Relaxed point defects in TbCu2Ga3 (P6/mmm)

Each is one defect in a periodic cell, named by the atoms that it adds and removes. Nearby atoms may have rearranged, and its site needn't be the most stable one. Unless it was free, the lattice is the bulk crystal's, which may come from another functional.

One interstitial H atom (Cu12Ga18HTb6), relaxed in r2SCAN with the lattice free:
37
Lattice="0 0 8.0486 7.9232 4.5744 0 -7.9231 4.5743 0" pbc="T T T"
Tb -2.622 4.548 0
Ga -1.275 2.214 1.993
Ga 1.34 2.26 1.993
Ga 3.955 2.304 1.993
Ga -5.315 4.547 1.993
H -2.62 4.544 1.993
Ga 0.071 4.547 1.993
Ga 5.301 4.547 1.993
Ga 1.339 6.834 1.993
Ga 3.954 6.789 1.993
Ga -1.276 6.879 1.993
Cu -2.622 1.54 3.998
Cu -5.227 3.044 3.999
Cu -0.018 3.044 3.998
Tb -2.622 4.548 3.986
Tb 2.66 4.548 4.011
Cu -5.227 6.052 3.999
Cu -0.018 6.051 3.999
Cu -2.622 7.556 3.999
Tb 0.019 9.122 4.011
Ga -1.294 2.246 6.018
Ga 1.339 2.26 6.018
Ga -5.28 4.547 6.018
Ga 0.035 4.547 6.018
Ga 5.301 4.548 6.018
Ga -3.951 6.849 6.018
Ga -1.293 6.849 6.018
Ga 1.339 6.834 6.018
Ga 3.972 6.82 6.018
Cu -2.622 1.54 8.037
Cu -5.227 3.044 8.037
Cu -0.018 3.044 8.037
Tb 2.66 4.548 8.024
Cu -5.227 6.052 8.036
Cu -0.018 6.051 8.037
Cu -2.622 7.556 8.036
Tb 0.019 9.122 8.024
